Relaxed crystal structures

NiBSe3 (C2/m), relaxed in r2SCAN+rVV10:
{"group": "C2/m", "cell": {"a": 5.802, "b": 10.04, "c": 6.479, "beta": 107.37}, "sites": [["Ni", "4g", 0, 0.1666, 0], ["B", "4i", 0.4543, 0, 0.8637], ["Se", "4i", 0.2383, 0, 0.2329], ["Se", "8j", 0.2473, 0.3298, 0.2311]]}

AgBSe2 (C2), relaxed in r2SCAN+rVV10:
{"group": "C2", "cell": {"a": 10.52, "b": 5.789, "c": 5.759, "beta": 121.25}, "sites": [["Ag", "4c", 0.1199, 0, 0.4082], ["B", "4c", 0.1263, 0.5202, 0.8792], ["Se", "2a", 0, 0.7001, 0], ["Se", "2b", 0, 0.3599, 0.5], ["Se", "4c", 0.2336, 0.2529, 0.1551]]}

Cs3B3Se10 (P-1), relaxed in r2SCAN+rVV10:
{"group": "P-1", "cell": {"a": 7.555, "b": 8.414, "c": 15.124, "alpha": 75.14, "beta": 84.75, "gamma": 79.28}, "sites": [["Cs", "2i", 0.0442, 0.3401, 0.2167], ["Cs", "2i", 0.249, 0.8307, 0.1435], ["Cs", "2i", 0.3354, 0.8207, 0.515], ["B", "2i", 0.0945, 0.3051, 0.5911], ["B", "2i", 0.2677, 0.0455, 0.7646], ["B", "2i", 0.3886, 0.6973, 0.9071], ["Se", "2i", 0.0712, 0.0705, 0.67], ["Se", "2i", 0.1442, 0.2838, 0.4589], ["Se", "2i", 0.1539, 0.5686, 0.3796], ["Se", "2i", 0.202, 0.915, 0.894], ["Se", "2i", 0.2298, 0.535, 0.983], ["Se", "2i", 0.2846, 0.2745, 0.7817], ["Se", "2i", 0.3088, 0.3932, 0.6229], ["Se", "2i", 0.407, 0.2638, 0.0257], ["Se", "2i", 0.4613, 0.658, 0.7787], ["Se", "2i", 0.4856, 0.0649, 0.2817]]}
